Relaxed structures: I41/amd TiO2(101) on P-1 CaGe2O5(10-1)

2 cells of TiO2(101) on 1 of CaGe2O5(10-1), with [1-1-1] along [010]; the film is strained by +3.9% and −3.1% in the plane and −0.2% along its normal. The learned potential PET-MAD placed the film on the substrate, for up to three pairs of terminations. DFT then relaxed up to 6 Å on each side of the interface, with the rest of the substrate held and the rest of the film rigid, and the same atoms of each slab alone.

The interface (8 Ca, 16 Ge, 88 O and 24 Ti atoms), relaxed in r2SCAN+rVV10:
136
Lattice="5.5257 0 0 2.1756 7.0681 0 0 0 53.76" pbc="T T F"
O 6.295 5.581 7.376
O 2.91 1.127 7.538
O 3.408 5.849 7.493
Ge 4.946 6.488 8.019
O 5.566 3.049 8.226
Ge 4.091 2.234 8.346
Ge 2.106 5.036 8.372
O 2.804 3.445 8.904
O 4.721 1.014 9.501
O 4.726 6.501 9.787
Ca 1.254 1.926 10.039
O 7.208 5.49 10.022
Ge 6.264 6.972 10.794
Ca 3.514 5.141 11.314
O 0.258 0.244 11.634
O 3.091 1.228 11.564
O 1.998 3.438 12.037
O 4.681 3.247 12.169
O 5.691 5.8 12.237
Ge 6.08 4.145 12.719
Ge 3.237 2.271 13.039
Ge 0.393 0.397 13.36
O 1.8 1.302 13.878
O 2.943 5.821 13.891
O 4.482 1.145 14.019
O 3.288 3.316 14.533
O 6.217 4.282 14.463
Ca 5.161 6.531 14.849
Ge 2.354 4.644 15.352
Ca 5.074 2.757 15.854
O 4.018 5.007 16.24
O 6.947 5.973 16.171
O 3.578 1.075 16.684
O 0.733 0.918 16.826
O 1.766 3.467 16.812
Ge 2.14 1.823 17.343
Ge 6.998 7.017 17.664
Ge 4.154 5.143 17.985
O 4.529 3.499 18.516
O 5.561 6.048 18.503
O 2.717 5.891 18.644
O 2.277 1.96 19.088
O 4.873 0.993 19.158
Ca 6.746 4.209 19.474
Ge 3.968 2.341 19.991
Ca 1.139 0.452 20.413
O 2.959 3.632 20.791
O 5.558 2.758 20.922
O 7.297 5.775 21.318
O 3.48 1.162 21.455
O 4.42 5.725 21.458
Ge 5.863 6.558 21.931
Ge 2.998 4.666 22.271
O 1.007 1.009 22.645
Ge 5.691 2.693 22.717
O 1.55 3.683 23.214
O 4.251 3.69 23.193
O 6.138 6.742 23.684
O 3.028 5.645 23.881
Ca 2.91 1.905 23.999
Ge 0.261 0.23 24.101
O 5.134 1.869 24.406
Ca 5.033 5.151 24.938
O 1.592 0.456 25.364
O 4.648 3.557 26.634
O 5.839 6.677 26.597
Ti 1.996 0.418 27.167
O 2.06 2.42 27.174
O 3.177 5.846 27.359
Ti 3.098 3.95 27.575
O 5.707 1.052 27.94
Ti 5.789 2.949 28.088
O 6.759 4.557 28.091
Ti 6.871 6.511 28.127
O 3.032 0.192 28.894
O 4.03 3.468 29.006
O 6.116 2.815 30.06
O 7.211 6.355 30.075
Ti 5.527 7.037 30.788
Ti 4.452 3.485 30.904
O 4.566 5.391 30.958
O 3.482 1.855 31.083
O 1.51 0.55 31.485
O 2.607 4.083 31.5
Ti 1.654 2.448 31.668
Ti 2.741 5.982 31.668
O 5.476 3.119 32.412
O 6.564 6.653 32.412
O 1.971 2.338 33.58
O 3.059 5.872 33.58
Ti 5.791 3.011 34.321
Ti 6.879 6.545 34.321
O 4.838 1.379 34.498
O 5.926 4.913 34.498
O 2.882 0.063 35.004
O 3.97 3.597 35.004
Ti 3.015 1.965 35.178
Ti 4.102 5.499 35.178
O 1.312 2.636 35.922
O 2.4 6.17 35.922
O 3.332 1.855 37.09
O 4.42 5.389 37.09
Ti 1.627 2.528 37.831
Ti 2.714 6.062 37.831
O 0.673 0.896 38.008
O 1.761 4.43 38.008
O 5.331 3.115 38.514
O 6.418 6.649 38.514
Ti 4.376 1.483 38.688
Ti 5.463 5.017 38.688
O 2.673 2.154 39.432
O 3.761 5.688 39.432
O 4.693 1.373 40.6
O 5.781 4.906 40.6
Ti 2.987 2.046 41.341
Ti 4.075 5.58 41.341
O 2.035 0.413 41.518
O 3.122 3.947 41.518
O 1.158 2.638 41.976
O 2.246 6.171 41.976
Ti 5.703 1.013 42.14
Ti 6.791 4.547 42.14
O 4.072 1.668 42.947
O 5.16 5.202 42.947
O 0.617 0.853 44.043
O 1.705 4.387 44.043
Ti 4.413 1.544 44.988
O 4.518 3.459 45.002
Ti 5.501 5.078 44.988
O 5.606 6.993 45.002
Ti 1.526 0.54 45.547
Ti 2.613 4.075 45.547
O 2.607 2.134 45.791
O 3.694 5.668 45.791
O 5.543 1.136 46.393
O 6.631 4.67 46.393

The strained slab of I41/amd TiO2(101) alone (48 O and 24 Ti atoms), relaxed in r2SCAN+rVV10:
72
Lattice="5.5257 0 0 2.1756 7.0681 0 0 0 33.6" pbc="T T F"
O 4.65 3.368 6.908
O 5.738 6.901 6.908
O 2.058 2.367 7.523
O 3.145 5.902 7.523
Ti 2.061 0.423 7.743
Ti 3.149 3.957 7.743
O 5.671 1.045 8.291
Ti 5.787 2.956 8.321
O 6.759 4.579 8.291
Ti 6.875 6.49 8.322
O 2.952 0.107 9.257
O 4.04 3.64 9.257
O 6.121 2.829 10.351
O 7.209 6.364 10.351
Ti 4.492 3.478 11.158
Ti 5.579 7.012 11.158
O 3.506 1.856 11.32
O 4.594 5.39 11.32
O 1.532 0.551 11.794
O 2.62 4.085 11.794
Ti 1.681 2.448 11.959
Ti 2.769 5.982 11.959
O 5.504 3.119 12.703
O 6.592 6.653 12.703
O 1.998 2.338 13.871
O 3.086 5.872 13.871
Ti 5.819 3.011 14.612
Ti 6.906 6.545 14.612
O 4.866 1.378 14.789
O 5.953 4.912 14.789
O 2.909 0.063 15.295
O 3.997 3.597 15.295
Ti 3.042 1.965 15.469
Ti 4.13 5.499 15.469
O 1.339 2.636 16.213
O 2.427 6.17 16.213
O 3.36 1.855 17.381
O 4.447 5.389 17.381
Ti 1.654 2.528 18.122
Ti 2.742 6.062 18.122
O 0.701 0.896 18.299
O 1.789 4.43 18.299
O 5.358 3.114 18.805
O 6.446 6.648 18.805
Ti 4.403 1.482 18.979
Ti 5.491 5.016 18.979
O 2.701 2.153 19.723
O 3.788 5.687 19.723
O 4.721 1.372 20.891
O 5.808 4.906 20.891
Ti 3.015 2.045 21.632
Ti 4.103 5.579 21.632
O 2.062 0.413 21.809
O 3.15 3.947 21.809
O 1.186 2.637 22.267
O 2.274 6.171 22.267
Ti 5.731 1.013 22.431
Ti 6.819 4.547 22.431
O 4.099 1.668 23.238
O 5.187 5.202 23.238
O 0.644 0.852 24.334
O 1.732 4.386 24.334
Ti 4.441 1.544 25.279
O 4.546 3.458 25.293
Ti 5.528 5.078 25.279
O 5.633 6.992 25.293
Ti 1.553 0.54 25.838
Ti 2.641 4.074 25.838
O 2.634 2.134 26.082
O 3.722 5.668 26.082
O 5.571 1.135 26.684
O 6.658 4.67 26.684

The interface (8 Ca, 16 Ge, 88 O and 24 Ti atoms), relaxed in r2SCAN+rVV10:
136
Lattice="5.5257 0 0 2.1756 7.0681 0 0 0 51.84" pbc="T T F"
O 0.778 1.974 6.588
O 3.217 0.738 6.791
Ca 5.367 3.921 7.109
Ge 2.259 1.95 7.569
Ca 5.125 0.457 7.807
O 1.735 3.626 8.187
O 4.153 2.581 8.359
O 5.919 5.723 8.725
O 3.092 5.636 8.828
O 1.832 1.094 9.165
Ge 4.49 6.472 9.447
Ge 1.704 4.631 9.728
Ge 4.352 2.732 10.083
O 5.804 3.61 10.536
O 4.674 1.099 10.646
O 2.941 3.534 10.734
O 7.254 5.671 11.217
O 4.657 6.535 11.186
Ca 1.41 1.787 11.556
Ge 6.295 6.966 12.068
Ca 3.489 5.08 12.571
O 3.186 1.227 12.887
O 0.257 0.261 12.957
O 1.992 3.397 13.401
O 4.673 3.24 13.542
O 5.706 5.789 13.528
Ge 6.08 4.145 14.06
Ge 3.237 2.271 14.38
Ge 0.393 0.397 14.701
O 1.8 1.302 15.219
O 2.943 5.821 15.233
O 4.482 1.145 15.36
O 6.217 4.282 15.804
O 3.288 3.316 15.874
Ca 5.161 6.531 16.19
Ge 2.354 4.644 16.693
Ca 5.074 2.757 17.196
O 6.947 5.973 17.512
O 4.018 5.007 17.582
O 3.578 1.075 18.026
O 0.733 0.918 18.167
O 1.766 3.467 18.153
Ge 2.14 1.823 18.685
Ge 6.998 7.017 19.006
Ge 4.146 5.131 19.323
O 4.53 3.475 19.791
O 5.554 6.03 19.85
O 2.716 5.881 20.002
O 2.278 1.964 20.427
O 4.91 0.993 20.471
Ca 6.746 4.198 20.74
Ge 3.944 2.297 21.284
Ca 1.129 0.415 21.891
O 3.092 3.809 21.996
O 5.621 2.73 22.12
O 3.356 1.103 22.651
O 7.248 5.875 23.054
O 4.368 5.926 23.328
Ge 3.095 4.602 23.597
Ge 5.873 6.815 23.753
Ge 5.695 2.779 23.86
O 0.571 1.106 24.273
O 4.188 3.394 24.436
O 1.649 3.624 24.378
O 3.918 0.563 25.366
O 5.602 5.119 25.717
O 2.72 5.568 25.809
Ti 0.343 0.481 26.084
Ti 1.548 4.062 26.335
O 1.273 2.154 26.475
Ti 3.065 1.482 27.047
O 3.338 3.42 26.972
Ti 4.356 5.086 27.012
O 4.133 7.002 27.083
O 4.814 0.796 27.653
O 6.085 4.34 27.888
O 2.915 1.607 28.948
O 4.022 5.143 28.979
Ti 4.611 0.919 29.671
Ti 5.7 4.451 29.737
O 5.569 2.536 29.856
O 6.666 6.104 29.873
O 0.917 0.335 30.344
O 2.001 3.862 30.392
Ti 1.875 1.962 30.545
Ti 2.962 5.496 30.545
O 3.577 1.291 31.289
O 4.665 4.825 31.289
O 1.557 2.072 32.456
O 2.645 5.606 32.456
Ti 3.263 1.399 33.197
Ti 4.351 4.933 33.197
O 4.216 3.031 33.374
O 5.303 6.565 33.374
O 5.084 0.812 33.88
O 6.172 4.346 33.88
Ti 6.039 2.444 34.054
Ti 7.127 5.978 34.054
O 2.216 1.773 34.799
O 3.304 5.307 34.799
O 5.722 2.554 35.966
O 6.81 6.088 35.966
Ti 1.902 1.881 36.707
Ti 2.99 5.415 36.707
O 2.855 3.514 36.884
O 3.942 7.048 36.884
O 3.723 1.295 37.39
O 4.811 4.829 37.39
Ti 4.678 2.927 37.564
Ti 5.766 6.461 37.564
O 0.855 2.256 38.308
O 1.943 5.79 38.308
O 4.361 3.037 39.476
O 5.449 6.571 39.476
Ti 6.066 2.364 40.217
Ti 7.154 5.898 40.217
O 0.406 0.462 40.394
O 1.494 3.996 40.394
O 2.37 1.772 40.853
O 3.458 5.306 40.853
Ti 3.351 3.396 41.016
Ti 4.439 6.93 41.016
O 4.982 2.741 41.823
O 6.07 6.275 41.823
O 1.824 0.023 42.92
O 2.911 3.557 42.92
O 4.536 0.951 43.878
Ti 4.641 2.865 43.864
O 5.624 4.485 43.878
Ti 5.729 6.399 43.864
Ti 0.915 0.335 44.423
Ti 2.003 3.869 44.423
O 0.922 2.276 44.667
O 2.01 5.809 44.667
O 3.511 3.274 45.27
O 4.599 6.808 45.27
